Relaxed structures: F-43m BP(110) on F-43m ZnSe(110)

3 cells of BP(110) on 2 of ZnSe(110), with [1-1-2] along [001]; the film is strained by +1.8% and +1.8% in the plane and −0.4% along its normal. The learned potential PET-MAD placed the film on the substrate, for up to three pairs of terminations. DFT then relaxed up to 6 Å on each side of the interface, with the rest of the substrate held and the rest of the film rigid, and the same atoms of each slab alone.

The strained slab of F-43m BP(110) alone (42 B and 42 P atoms), relaxed in r2SCAN+rVV10:
84
Lattice="0 5.6447 0 -7.9828 0 0 0 0 34.56" pbc="T T F"
P -4.713 1.57 6.819
P -2.052 3.45 6.819
P -7.374 5.332 6.819
B -2.843 1.745 7.274
B -0.181 3.628 7.275
B -5.503 5.509 7.275
P -2.014 0.572 8.503
B -0.045 0.611 8.503
P -7.335 2.453 8.503
B -5.367 2.492 8.502
P -4.674 4.335 8.503
B -2.706 4.374 8.502
P -4.698 1.546 10.098
B -2.71 1.558 10.109
P -2.037 3.429 10.098
B -0.049 3.438 10.109
P -7.359 5.309 10.098
B -5.371 5.32 10.109
P -2.036 0.603 11.698
B -0.044 0.608 11.698
P -7.357 2.484 11.698
B -5.366 2.49 11.698
P -4.697 4.365 11.698
B -2.705 4.372 11.698
P -4.699 1.545 13.293
B -2.709 1.552 13.293
P -2.038 3.427 13.293
B -0.048 3.433 13.293
P -7.36 5.308 13.293
B -5.37 5.315 13.293
P -2.038 0.604 14.888
B -0.048 0.611 14.888
P -7.36 2.486 14.888
B -5.37 2.493 14.888
P -4.699 4.368 14.888
B -2.709 4.374 14.888
P -4.699 1.545 16.482
B -2.709 1.552 16.482
P -2.038 3.427 16.482
B -0.048 3.433 16.482
P -7.36 5.308 16.482
B -5.37 5.315 16.482
P -2.038 0.604 18.076
B -0.048 0.611 18.076
P -7.36 2.486 18.076
B -5.37 2.493 18.076
P -4.699 4.368 18.076
B -2.709 4.374 18.076
P -4.699 1.545 19.67
B -2.709 1.552 19.67
P -2.038 3.427 19.67
B -0.048 3.433 19.67
P -7.36 5.308 19.67
B -5.37 5.315 19.67
P -2.038 0.604 21.264
B -0.048 0.611 21.264
P -7.36 2.486 21.264
B -5.37 2.493 21.264
P -4.699 4.368 21.264
B -2.709 4.374 21.264
P -4.699 1.545 22.858
B -2.709 1.552 22.858
P -2.038 3.427 22.858
B -0.048 3.433 22.858
P -7.36 5.308 22.858
B -5.37 5.315 22.858
B -0.051 0.614 24.446
B -5.372 2.495 24.446
B -2.712 4.377 24.446
P -2.041 0.605 24.453
P -7.363 2.487 24.453
P -4.702 4.369 24.453
P -4.677 1.507 26.047
P -2.016 3.389 26.047
P -7.338 5.27 26.047
B -2.707 1.545 26.062
B -0.046 3.426 26.062
B -5.368 5.308 26.062
B -0.18 0.788 27.289
B -5.502 2.67 27.289
B -2.841 4.551 27.289
P -2.051 0.615 27.742
P -7.373 2.496 27.742
P -4.712 4.378 27.742
